Relaxed structures: Pm-3m RuAl(110) on P63/mmc SrAgP(0001)

5 cells of RuAl(110) on 4 of SrAgP(0001), with [1-10] along [2-1-10]; the film is strained by +4.3% and +2.2% in the plane and −2.0% along its normal. The learned potential PET-MAD placed the film on the substrate, for up to three pairs of terminations. DFT then relaxed up to 6 Å on each side of the interface, with the rest of the substrate held and the rest of the film rigid, and the same atoms of each slab alone.

The interface (24 Ag, 30 Al, 24 P, 30 Ru and 24 Sr atoms), relaxed in r2SCAN+rVV10:
132
Lattice="-2.197 3.8053 0 -13.1819 -7.6106 0 0 0 50.4" pbc="T T F"
Ag -10.6 -1.047 6.961
Ag -4.009 2.758 6.961
P -8.851 -2.574 7.58
P -2.261 1.231 7.58
Sr -8.889 -0.06 9.269
Sr -2.298 3.746 9.269
Sr -10.889 -3.749 9.363
Sr -4.298 0.056 9.363
Ag -10.999 -6.35 11.29
P -13.165 -5.064 11.329
Ag -4.408 -2.545 11.29
P -6.574 -1.258 11.329
P -8.799 -5.079 11.427
Ag -8.76 -2.523 11.373
P -2.208 -1.274 11.427
Ag -2.17 1.282 11.373
Sr -10.985 -3.805 13.414
Sr -6.591 -3.805 13.414
Sr -4.394 0 13.414
Sr 0 0 13.414
P -10.985 -6.342 15.477
Ag -13.182 -5.074 15.477
Ag -8.788 -5.074 15.477
P -8.788 -2.537 15.477
P -4.394 -2.537 15.477
Ag -6.591 -1.268 15.477
Ag -2.197 -1.268 15.477
P -2.197 1.268 15.477
Sr -10.985 -3.805 17.54
Sr -6.591 -3.805 17.54
Sr -4.394 0 17.54
Sr 0 0 17.54
Ag -10.985 -6.342 19.603
P -13.182 -5.074 19.603
P -8.788 -5.074 19.603
Ag -8.788 -2.537 19.603
Ag -4.394 -2.537 19.603
P -6.591 -1.268 19.603
P -2.197 -1.268 19.603
Ag -2.197 1.268 19.603
Sr -10.985 -3.805 21.665
Sr -6.591 -3.805 21.665
Sr -4.394 0 21.665
Sr 0 0 21.665
P -10.985 -6.342 23.728
Ag -13.182 -5.074 23.728
Ag -8.788 -5.074 23.728
P -8.788 -2.537 23.728
P -4.394 -2.537 23.728
Ag -6.591 -1.268 23.728
Ag -2.197 -1.268 23.728
P -2.197 1.268 23.728
Sr -10.985 -3.805 25.791
Sr -6.591 -3.805 25.791
Sr -4.394 0 25.791
Sr 0 0 25.791
P -13.15 -5.056 27.643
Ag -2.186 1.274 27.57
P -4.427 2.517 27.689
Ag -13.115 -2.499 27.85
P -10.969 -1.26 27.908
Ag -8.793 -2.541 27.995
Ag -6.614 1.253 28.184
P -6.595 -1.272 28.298
Sr -2.238 3.779 29.393
Sr -3.79 0.347 30.004
Sr -11.123 -3.887 30.119
Sr -9.067 -0.164 30.22
Ag -6.257 -1.079 31.094
Ag -13.98 -5.538 31.391
P -13.733 -2.859 31.472
P -6.03 1.59 31.474
Ru -15.186 -3.699 33.104
Ru -7.358 0.819 33.102
Ru -4.677 2.367 33.121
Ru -12.48 -2.139 33.165
Ru -9.982 -0.696 33.228
Al -10.111 -3.308 33.309
Al -7.607 -1.862 33.262
Al -2.305 1.2 33.286
Al -12.631 -4.762 33.435
Al -4.854 -0.272 33.355
Al -5.987 1.61 35.243
Ru -14.093 -5.606 35.265
Al -13.869 -2.941 35.259
Ru -8.815 -2.56 35.34
Ru -6.214 -1.058 35.262
Al -8.63 0.084 35.302
Ru -3.55 0.48 35.312
Al -3.317 3.151 35.303
Ru -11.409 -4.057 35.372
Al -11.194 -1.397 35.358
Ru -15.181 -3.698 37.34
Al -4.88 -0.288 37.344
Ru -7.278 0.864 37.33
Ru -4.651 2.381 37.33
Al -12.785 -4.852 37.355
Al -10.115 -3.31 37.395
Ru -12.56 -2.185 37.351
Al -7.486 -1.793 37.364
Ru -9.899 -0.649 37.375
Al -2.216 1.25 37.354
Ru -14.087 -5.603 39.42
Ru -11.45 -4.081 39.42
Al -13.867 -2.94 39.401
Ru -8.814 -2.559 39.42
Al -11.23 -1.418 39.401
Ru -6.178 -1.037 39.42
Al -8.594 0.104 39.401
Ru -3.541 0.485 39.42
Al -5.958 1.627 39.401
Al -3.321 3.149 39.401
Ru -15.184 -3.701 41.441
Ru -12.547 -2.178 41.441
Ru -9.911 -0.656 41.441
Ru -7.274 0.866 41.441
Ru -4.638 2.388 41.441
Al -12.767 -4.843 41.473
Al -10.131 -3.321 41.473
Al -7.495 -1.799 41.473
Al -4.858 -0.277 41.473
Al -2.222 1.245 41.473
Ru -14.084 -5.602 43.479
Ru -11.448 -4.08 43.479
Al -13.864 -2.938 43.466
Ru -8.811 -2.558 43.479
Al -11.228 -1.415 43.466
Ru -6.175 -1.036 43.479
Al -8.591 0.107 43.466
Ru -3.538 0.487 43.479
Al -5.955 1.629 43.466
Al -3.319 3.151 43.466

The strained slab of Pm-3m RuAl(110) alone (30 Al and 30 Ru atoms), relaxed in r2SCAN+rVV10:
60
Lattice="-2.197 3.8053 0 -13.1819 -7.6106 0 0 0 24" pbc="T T F"
Al -12.749 -4.834 6.913
Ru -15.165 -3.693 6.866
Al -10.113 -3.312 6.912
Ru -12.529 -2.171 6.866
Al -7.476 -1.79 6.912
Ru -9.893 -0.649 6.865
Al -4.84 -0.268 6.913
Ru -7.256 0.874 6.866
Al -2.203 1.254 6.912
Ru -4.62 2.395 6.866
Ru -14.066 -5.597 8.935
Ru -11.43 -4.075 8.936
Al -13.847 -2.934 8.899
Ru -8.794 -2.553 8.935
Al -11.21 -1.412 8.899
Ru -6.157 -1.031 8.935
Al -8.574 0.111 8.899
Ru -3.521 0.491 8.935
Al -5.937 1.633 8.899
Al -3.301 3.155 8.899
Al -12.749 -4.835 10.977
Ru -15.166 -3.694 10.958
Al -10.112 -3.313 10.977
Ru -12.529 -2.172 10.958
Al -7.476 -1.791 10.977
Ru -9.893 -0.649 10.958
Al -4.84 -0.269 10.977
Ru -7.256 0.873 10.958
Al -2.204 1.253 10.977
Ru -4.62 2.395 10.958
Ru -14.067 -5.597 13.035
Ru -11.431 -4.075 13.035
Al -13.847 -2.933 13.017
Ru -8.795 -2.553 13.035
Al -11.211 -1.411 13.017
Ru -6.158 -1.031 13.035
Al -8.574 0.111 13.017
Ru -3.522 0.492 13.035
Al -5.938 1.633 13.017
Al -3.302 3.155 13.017
Al -12.748 -4.837 15.089
Ru -15.164 -3.694 15.056
Al -10.111 -3.315 15.089
Ru -12.528 -2.172 15.056
Al -7.475 -1.793 15.089
Ru -9.891 -0.65 15.056
Al -4.839 -0.27 15.089
Ru -7.255 0.872 15.056
Al -2.202 1.252 15.089
Ru -4.618 2.394 15.056
Ru -14.065 -5.595 17.095
Ru -11.428 -4.073 17.095
Al -13.845 -2.931 17.081
Ru -8.792 -2.551 17.095
Al -11.208 -1.409 17.081
Ru -6.155 -1.029 17.095
Al -8.572 0.113 17.081
Ru -3.519 0.493 17.095
Al -5.935 1.635 17.081
Al -3.299 3.157 17.081

The interface (24 Ag, 30 Al, 24 P, 30 Ru and 24 Sr atoms), relaxed in r2SCAN+rVV10:
132
Lattice="-2.197 3.8053 0 -13.1819 -7.6106 0 0 0 50.4" pbc="T T F"
Sr -13.095 -7.558 6.686
Sr -6.504 -3.753 6.686
Ag -11.102 -1.337 8.139
Ag -4.511 2.468 8.139
P -8.787 -2.536 8.212
P -2.196 1.269 8.212
Ag -13.098 -5.025 8.427
Ag -6.507 -1.219 8.427
P -11.019 -6.36 8.574
P -4.428 -2.555 8.574
Sr -10.943 -3.781 10.376
Sr -8.821 -0.02 10.437
Sr -4.351 0.024 10.376
Sr -2.23 3.785 10.437
Ag -10.985 -6.342 12.464
P -13.182 -5.074 12.464
P -8.788 -5.074 12.464
Ag -8.788 -2.537 12.464
Ag -4.394 -2.537 12.464
P -6.591 -1.268 12.464
P -2.197 -1.268 12.464
Ag -2.197 1.268 12.464
Sr -10.985 -3.805 14.527
Sr -6.591 -3.805 14.527
Sr -4.394 0 14.527
Sr 0 0 14.527
P -10.985 -6.342 16.59
Ag -13.182 -5.074 16.59
Ag -8.788 -5.074 16.59
P -8.788 -2.537 16.59
P -4.394 -2.537 16.59
Ag -6.591 -1.268 16.59
Ag -2.197 -1.268 16.59
P -2.197 1.268 16.59
Sr -10.985 -3.805 18.653
Sr -6.591 -3.805 18.653
Sr -4.394 0 18.653
Sr 0 0 18.653
Ag -10.985 -6.342 20.716
P -13.182 -5.074 20.716
P -8.788 -5.074 20.716
Ag -8.788 -2.537 20.716
Ag -4.394 -2.537 20.716
P -6.591 -1.268 20.716
P -2.197 -1.268 20.716
Ag -2.197 1.268 20.716
Sr -10.985 -3.805 22.779
Sr -6.591 -3.805 22.779
Sr -4.394 0 22.779
Sr 0 0 22.779
P -10.985 -6.342 24.841
Ag -13.182 -5.074 24.841
Ag -8.788 -5.074 24.841
P -8.788 -2.537 24.841
P -4.394 -2.537 24.841
Ag -6.591 -1.268 24.841
Ag -2.197 -1.268 24.841
P -2.197 1.268 24.841
Sr -10.939 -3.781 26.932
Sr -4.354 0.021 26.936
Sr -8.835 -0.03 26.993
Sr -2.241 3.777 26.966
P -13.146 -5.057 28.781
P -6.561 -1.255 28.845
Ag -13.261 -2.587 28.93
P -4.398 2.531 28.95
P -10.996 -1.279 28.978
Ag -6.669 1.219 28.96
Ag -8.701 -2.49 29.237
Ag -2.098 1.322 29.182
Sr -11.07 -3.861 30.849
Sr -4.433 -0.028 30.839
Al -14.391 -3.254 33.538
Ru -9.287 -2.844 33.502
Ru -6.707 -1.354 33.475
Al -9.098 -0.198 33.547
Ru -1.413 1.702 33.481
Al -3.823 2.848 33.535
Ru -12.01 -4.416 33.579
Al -11.738 -1.721 33.589
Ru -4.028 0.192 33.604
Al -6.478 1.315 33.57
Al -7.996 -2.1 35.549
Al -13.313 -5.17 35.575
Al -10.621 -3.616 35.553
Ru -13.064 -2.49 35.588
Ru -10.418 -0.961 35.587
Al -5.409 -0.607 35.566
Ru -7.791 0.555 35.587
Al -2.695 0.96 35.578
Ru -5.148 2.081 35.584
Ru -2.515 3.601 35.586
Ru -11.96 -4.388 37.603
Al -14.382 -3.25 37.631
Ru -9.322 -2.865 37.609
Al -11.74 -1.724 37.629
Ru -6.694 -1.348 37.617
Al -9.105 -0.203 37.631
Ru -4.053 0.176 37.602
Al -6.471 1.317 37.629
Ru -1.415 1.699 37.628
Al -3.83 2.842 37.631
Al -13.28 -5.151 39.671
Al -10.643 -3.629 39.671
Ru -13.06 -2.487 39.69
Al -8.007 -2.107 39.671
Ru -10.424 -0.965 39.69
Al -5.37 -0.585 39.671
Ru -7.788 0.557 39.69
Al -2.734 0.938 39.671
Ru -5.151 2.079 39.69
Ru -2.515 3.602 39.69
Ru -11.96 -4.39 41.711
Al -14.377 -3.249 41.744
Ru -9.323 -2.867 41.711
Al -11.741 -1.727 41.744
Ru -6.687 -1.345 41.711
Al -9.105 -0.205 41.744
Ru -4.051 0.177 41.711
Al -6.468 1.318 41.744
Ru -1.414 1.699 41.711
Al -3.832 2.84 41.744
Al -13.277 -5.149 43.736
Al -10.641 -3.627 43.736
Ru -13.057 -2.485 43.749
Al -8.004 -2.104 43.736
Ru -10.421 -0.963 43.749
Al -5.368 -0.582 43.736
Ru -7.785 0.559 43.749
Al -2.732 0.94 43.736
Ru -5.148 2.081 43.749
Ru -2.512 3.603 43.749
